Relaxed surfaces of YGePbSn (Cmcm)

Miller indices refer to the conventional cell with roughly a = 4.4 Å, b = 23.1 Å, c = 4.2 Å. A slab's termination, or an adsorbate's site, needn't be the most stable one. Unless it was free, the lattice is the bulk crystal's, which may come from another functional.

A (010) slab with N2 added as an adsorbate (4 Ge, 2 N, 4 Pb, 4 Sn and 4 Y atoms), relaxed in r2SCAN with the first 10 atoms held:
18
Lattice="4.2134 4.3762 0 -4.2134 4.3762 0 0 0 23.8321" pbc="T T F"
Pb -3.16 4.376 6.042
Pb 1.053 4.376 6.042
Sn -1.053 2.188 7.008
Sn -1.053 6.564 7.008
Y -1.053 4.376 9.234
Y 3.16 4.376 9.234
Ge 1.053 2.188 9.718
Ge 1.053 6.564 9.718
Ge -1.053 2.188 11.614
Ge -1.053 6.564 11.614
Y -3.16 4.375 12.109
Y 1.053 4.377 12.109
Sn 1.057 2.187 14.358
Sn 1.056 6.564 14.366
Pb -1.05 4.374 15.303
Pb 3.162 4.375 15.302
N 1.01 1.529 18.736
N 1.009 2.621 18.78

A (010) slab (4 Ge, 4 Pb, 4 Sn and 4 Y atoms), relaxed in r2SCAN with the first 10 atoms held:
16
Lattice="4.2134 4.3762 0 -4.2134 4.3762 0 0 0 23.8321" pbc="T T F"
Pb -3.16 4.376 6.042
Pb 1.053 4.376 6.042
Sn -1.053 2.188 7.008
Sn -1.053 6.564 7.008
Y -1.053 4.376 9.234
Y 3.16 4.376 9.234
Ge 1.053 2.188 9.718
Ge 1.053 6.564 9.718
Ge -1.053 2.188 11.614
Ge -1.053 6.564 11.614
Y -3.16 4.375 12.109
Y 1.053 4.377 12.109
Sn 1.057 2.187 14.358
Sn 1.056 6.564 14.366
Pb -1.05 4.374 15.303
Pb 3.162 4.375 15.302

A (010) slab with N2 added as an adsorbate (4 Ge, 2 N, 4 Pb, 4 Sn and 4 Y atoms), relaxed in r2SCAN with the first 10 atoms held:
18
Lattice="4.2134 4.3762 0 -4.2134 4.3762 0 0 0 23.8321" pbc="T T F"
Pb -3.16 4.376 6.042
Pb 1.053 4.376 6.042
Sn -1.053 2.188 7.008
Sn -1.053 6.564 7.008
Y -1.053 4.376 9.234
Y 3.16 4.376 9.234
Ge 1.053 2.188 9.718
Ge 1.053 6.564 9.718
Ge -1.053 2.188 11.614
Ge -1.053 6.564 11.614
Y -3.16 4.376 12.213
Y 1.054 4.376 12.212
Sn -1.045 2.19 14.325
Sn -1.046 6.562 14.325
Pb -3.151 4.375 15.539
Pb 1.065 4.376 15.534
N -0.399 4.38 19.709
N 0.621 4.38 20.103
